Relaxed structures: amorphous Al51La34Ta15 oxide

A learned potential made each cell by melting and quenching, and DFT then relaxed it at 0 K.

A cell of the glass, with its volume free (Al20La13O62Ta5), relaxed in r2SCAN+rVV10:
100
Lattice="11.0591 0 0 0 11.0591 0 0 0 11.0591" pbc="T T T"
O 1.573 10.61 0.019
O 0.448 2.251 0.174
O 7.72 4.462 0.271
O 8.393 7.089 0.258
O 3.613 4.03 0.459
Al 4.406 5.601 0.562
La 1.738 8.23 0.583
O 6.463 9.402 0.609
La 1.23 4.378 0.799
Ta 5.666 0.012 1.032
Al 0.676 0.692 0.989
O 3.76 1.162 1.249
Al 9.046 1.269 1.312
O 5.948 2.762 1.322
O 3.25 6.661 1.34
O 10.184 10.99 1.299
O 7.473 0.514 1.505
La 8.826 9.049 1.571
Al 4.219 2.839 1.661
O 4.259 9.739 1.658
Al 6.844 4.239 1.76
O 5.595 5.445 1.853
O 10.945 8.014 2.12
La 5.647 7.749 2.303
O 1.492 1.007 2.511
O 9.615 2.184 2.677
Ta 3.12 10.985 2.707
O 2.025 9.378 2.801
O 0.77 4.764 2.965
O 5.247 0.571 3.051
O 7.825 4.253 3.177
O 7.919 7.31 3.213
O 3.634 3.287 3.275
La 9.74 5.828 3.637
O 6.959 9.604 3.575
Al 0.476 8.819 3.651
Al 8.559 2.866 3.887
Al 6.538 0.129 4.135
O 9.712 8.984 4.156
La 2.647 5.432 4.312
O 4.71 6.89 4.385
O 3.242 0.19 4.54
O 7.666 1.487 4.532
La 0.406 1.87 4.478
Al 7.982 8.527 4.576
O 1.005 7.51 4.787
O 0.617 10.319 4.83
O 9.627 3.542 5.093
La 4.341 2.233 5.237
Al 10.078 10.054 5.597
O 6.076 0.456 5.882
O 7.103 7.605 5.909
O 4.918 9.335 5.864
O 8.243 9.9 5.878
O 9.852 0.747 6.019
O 2.077 2.13 5.964
O 9.701 6.398 5.963
O 1.145 5.109 6.099
Ta 5.168 7.504 6.071
O 3.873 4.334 6.152
Al 0.354 6.677 6.225
La 2.505 9.808 6.238
O 6.455 4.163 6.369
Ta 8.002 0.876 6.533
O 3.251 7.441 6.672
O 10.408 9.045 7.008
La 8.818 4.535 7.206
Al 5.634 10.329 7.275
O 4.139 0.033 7.706
O 8.065 2.305 7.691
Ta 5.162 4.463 7.655
La 1.699 3.464 7.768
O 5.343 6.455 7.773
O 0.913 7.12 7.904
La 8.227 8.551 7.938
O 7.256 10.87 7.99
Al 2.635 6.713 8.187
O 4.875 2.659 8.336
O 5.796 8.814 8.303
Al 0.29 8.723 8.413
O 1.642 9.793 8.445
O 3.214 5.091 8.571
O 10.553 3.594 8.752
O 10.886 0.726 8.986
Al 4.15 1.178 9.011
O 6.632 4.641 9.019
O 8.677 6.299 9.003
O 2.486 1.536 9.221
Al 4.996 7.563 9.224
Al 1.399 0.177 9.42
O 3.287 7.662 9.526
O 10.257 8.505 9.746
Al 10.402 2.17 9.782
La 6.93 2.547 9.999
O 5.324 0.685 10.293
Al 7.379 5.842 10.303
Al 9.838 6.866 10.293
O 5.633 6.565 10.553
O 8.954 1.928 10.746
O 0.277 6.199 10.878

A cell of the glass, with its volume free (Al19La13O63Ta6), relaxed in r2SCAN+rVV10:
101
Lattice="11.1385 0 0 0 11.1385 0 0 0 11.1385" pbc="T T T"
O 0.479 5.837 0.1
La 2.201 7.665 0.424
O 6.379 4.482 0.649
O 1.341 10.362 0.572
O 10.499 3.107 0.708
Al 0.79 4.232 0.681
O 7.27 7.414 0.824
Al 10.742 10.147 0.842
O 4.268 6.654 0.93
O 9.97 0.494 1.224
O 3.72 3.858 1.245
Al 7.129 3.044 1.377
Al 4.897 5.125 1.41
O 4.169 11.077 1.39
O 10.522 8.592 1.536
Ta 8.973 7.471 1.619
O 2.304 1.62 1.653
La 5.413 8.776 1.664
O 5.771 2.064 1.823
Al 2.419 10.891 1.921
Al 9.863 1.998 2.017
O 9.481 5.765 1.953
O 1.235 4.227 2.369
O 2.858 9.026 2.364
Al 2.648 3.181 2.455
Al 5.207 0.653 2.624
O 8.393 2.833 2.604
O 5.42 5.131 3.089
O 6.3 10.597 3.136
O 8.392 8.047 3.309
O 1.322 10.735 3.421
O 10.725 2.092 3.539
La 10.299 4.596 3.83
O 5.675 7.978 3.775
Al 2.029 9.106 3.946
O 3.536 3.363 4.037
O 4.166 0.849 4.051
O 1.023 7.669 4.311
O 9.564 10.754 4.28
Al 7.103 7.34 4.521
Ta 0.01 0.517 4.762
Ta 4.939 4.684 4.778
O 8.433 6.118 4.879
La 8.089 1.783 5.011
O 6.663 3.82 5.219
La 5.362 9.867 5.159
O 3.458 5.869 5.26
La 9.867 8.644 5.298
O 3.096 9.417 5.272
O 0.577 5.099 5.409
Al 1.737 6.405 5.368
O 1.669 1.66 5.523
Ta 3.498 1.872 5.478
O 6.011 6.193 5.675
O 7.426 8.538 5.867
O 0.414 10.102 5.87
O 6.499 0.717 5.984
O 10.193 1.447 6.117
O 9.086 3.896 6.278
O 4.491 3.306 6.427
Ta 7.727 5.179 6.444
O 4.073 0.602 6.763
O 1.931 7.252 6.922
La 0.184 3.264 7.299
La 4.296 6.758 7.419
La 2.201 10.071 7.413
Al 5.716 0.59 7.609
O 8.211 6.601 7.603
Al 7.611 8.436 7.641
O 2.173 4.107 7.664
O 4.298 8.979 7.733
O 6.325 4.842 7.914
O 9.257 9.048 7.936
Al 5.385 3.376 8.018
O 6.748 10.256 8.041
O 1.499 0.885 8.424
O 6.38 2.006 8.404
Al 1.284 6.715 8.431
O 11.067 5.643 8.495
O 6.317 7.866 8.813
O 4.652 0.197 9.205
O 0.777 8.234 9.218
O 9.946 2.06 9.285
Al 2.694 4.359 9.278
O 4.321 3.683 9.38
O 2.727 6.16 9.351
Al 10.205 8.677 9.361
Ta 5.279 9.544 9.455
La 8.187 0.286 9.692
Al 10.335 5.906 10.042
La 7.106 6.009 10.039
O 9.046 4.733 10.097
O 10.142 10.159 10.289
La 0.772 1.208 10.381
O 9.426 7.388 10.358
Al 9.284 3.096 10.499
O 1.724 3.484 10.485
O 3.976 8.848 10.571
O 6.599 10.012 10.772
La 4.314 1.942 11.051
O 7.881 2.267 11.107

A cell of the glass, with its volume free (Al20La13O62Ta5), relaxed in r2SCAN+rVV10:
100
Lattice="11.0511 0 0 0 11.0511 0 0 0 11.0511" pbc="T T T"
O 4.253 2.37 0.154
O 9.585 0.305 0.345
O 7.574 2.081 0.395
O 9.244 8.304 0.544
La 0.173 2.021 0.6
La 11 5.728 0.637
Al 4.833 7.2 0.589
O 1.133 7.665 0.628
O 4.308 8.829 0.668
O 7.241 4.985 1.101
Ta 7.967 7.089 1.122
Ta 7.825 0.301 1.241
O 9.652 3.71 1.248
La 3.095 4.481 1.306
Al 4.664 1.661 1.671
O 2.112 2.417 1.866
La 11.047 9.298 1.914
O 3.451 0.322 1.992
O 4.906 6.068 1.951
Al 3.8 9.655 2.077
O 6.156 0.83 2.19
O 9.299 6.287 2.245
O 4.974 3.347 2.355
Al 6.019 4.768 2.371
O 7.053 8.039 2.41
O 0.92 4.751 2.544
O 2.349 8.942 2.731
O 8.805 10.498 2.72
O 0.294 0.544 2.922
Ta 2.16 1.331 3.396
O 8.793 2.061 3.551
La 9.222 4.314 3.567
O 4.827 9.558 3.586
Al 9.688 0.586 3.781
O 6.869 4.46 3.864
O 2.68 6.028 3.947
Al 6.291 8.6 3.859
Al 2.19 7.719 3.979
O 0.374 7.997 4.047
O 3.88 1.756 4.153
La 6.277 2.148 4.322
Al 1.479 4.646 4.285
O 1.446 2.77 4.438
O 5.882 7.211 4.856
O 2.29 10.988 4.906
Al 3.787 9.973 5.011
O 10.99 5.181 5.079
Al 10.575 6.902 5.122
O 7.332 9.233 5.142
O 8.867 6.974 5.216
O 10.005 0.045 5.419
O 2.907 8.493 5.432
La 4.516 5.489 5.674
O 7.3 0.847 5.879
O 2.217 4.617 6.058
La 0.762 9.622 6.235
O 4.885 10.609 6.238
O 5.126 3.036 6.338
Ta 7.334 7.399 6.254
Al 6.69 10.27 6.439
La 2.897 2.153 6.469
O 0.434 7.196 6.599
O 6.706 5.69 6.741
Al 9.075 0.639 6.836
Al 0.822 5.448 6.937
O 8.937 2.354 7.242
O 6.244 8.666 7.379
O 2.169 10.735 7.74
O 10.231 5.05 7.799
O 4.318 6.47 7.781
O 7.836 10.743 7.849
O 0.761 2.936 7.871
O 10.495 0.022 8.03
La 6.45 2.048 7.987
O 8.334 7.355 8.03
Al 10.105 3.283 8.098
La 4.262 9.564 8.418
O 1.721 5.472 8.537
O 3.373 3.139 8.686
Al 9.607 6.404 8.753
O 4.664 0.706 8.932
Al 0.976 0.123 8.969
La 6.27 5.956 9.009
Al 3.069 6.49 8.97
Al 1.78 3.765 9.056
O 2.492 8.136 9.099
O 7.011 3.818 9.391
O 10.706 7.58 9.355
La 9.056 9.682 9.59
Al 3.544 1.758 9.785
O 9.725 3.083 9.811
O 1.806 1.332 9.942
Al 1.059 8.322 10.063
O 0.58 9.989 10.239
O 8.851 5.743 10.296
O 3.954 6.132 10.475
O 1.369 4.012 10.739
Ta 8.257 3.731 10.909
O 6.463 7.297 10.898
O 7.188 10.22 11.041

A cell of the glass, with its volume free (Al19La13O63Ta6), relaxed in r2SCAN+rVV10:
101
Lattice="11.0976 0 0 0 11.0976 0 0 0 11.0976" pbc="T T T"
La 8.501 8.978 0.233
O 2.966 7.492 0.329
O 9.715 0.175 0.455
O 3.419 4.597 0.48
O 0.94 5.198 0.549
O 2.445 1.478 0.766
O 9.877 7.287 0.848
O 6.56 7.466 0.8
La 0.805 8.536 0.752
O 4.189 10.463 0.88
O 9.126 4.44 1.149
La 6.17 0.68 1.367
O 6.21 3.001 1.355
Al 8.011 3.149 1.683
Al 2.854 0.06 1.773
La 1.587 3.402 1.912
O 1.38 10.272 1.994
La 5.094 4.861 2.098
Al 9.86 0.635 2.178
O 7.014 9.709 2.35
O 8.385 1.558 2.399
Al 6.495 8.003 2.471
O 11.044 1.858 2.751
O 3.723 3.097 2.9
La 9.457 5.883 2.858
O 9.796 10.105 2.925
O 0.878 7.713 3.214
O 7.635 4.039 3.275
O 5.411 6.981 3.311
O 3.351 0.075 3.466
O 0.444 5.078 3.464
O 7.99 7.761 3.511
Al 8.308 9.558 3.652
O 6.061 1.324 3.783
O 3.103 5.384 4.035
Ta 1.556 6.361 4.344
Al 6.748 2.893 4.354
La 1.146 10.026 4.357
Al 4.724 0.414 4.469
Al 0.154 2.228 4.478
O 1.754 2.865 4.562
O 5.427 4.115 4.618
Ta 3.577 3.371 4.805
O 10.954 0.655 5.137
O 8.026 10.203 5.229
O 8.85 5.587 5.344
La 6.487 6.319 5.26
O 5.207 9.954 5.299
O 2.299 8.023 5.477
O 4.242 1.717 5.601
O 10.279 3.219 5.581
O 7.339 2.731 6.029
O 0.605 5.892 5.976
Al 6.727 9.707 6.381
O 2.75 10.628 6.442
La 9.186 1.022 6.523
Ta 10.031 4.867 6.544
Ta 3.803 8.966 6.538
O 3.349 4.052 6.628
O 4.529 7.144 6.614
O 7.296 8.056 6.816
O 0.326 9.7 6.957
O 7.092 0.025 7.419
O 6.173 5.197 7.423
Al 7.197 3.764 7.483
O 9.756 6.605 7.711
La 0.799 7.566 7.689
O 5.184 9.637 7.746
La 5.03 1.209 7.804
O 8.902 4.085 7.893
O 0.568 1.216 8.022
O 0.587 4.203 8.031
Al 2.384 4.207 8.005
Al 4.795 6.125 8.03
Al 8.378 7.657 8.15
Ta 1.486 10.645 8.138
O 2.806 8.782 8.189
O 6.461 2.785 8.683
O 3.147 5.614 8.755
O 9.019 0.861 8.908
O 8.758 9.208 8.9
Al 0.606 2.661 8.967
Al 7.822 10.695 8.955
O 3.151 0.339 9.135
O 2.375 2.934 9.298
O 5.239 7.1 9.418
O 8.031 6.833 9.692
O 0.925 9.77 9.683
O 0.834 6.769 9.8
La 4.443 9.258 10.054
Al 3.226 1.689 10.334
O 10.673 2.758 10.326
La 9.947 5.306 10.284
O 6.732 10.424 10.313
O 4.936 1.902 10.388
Al 6.504 6.459 10.433
Al 9.397 1.542 10.461
Al 6.319 3.073 10.482
O 6.22 4.814 10.709
Ta 2.422 5.899 10.665
O 7.941 2.376 10.97
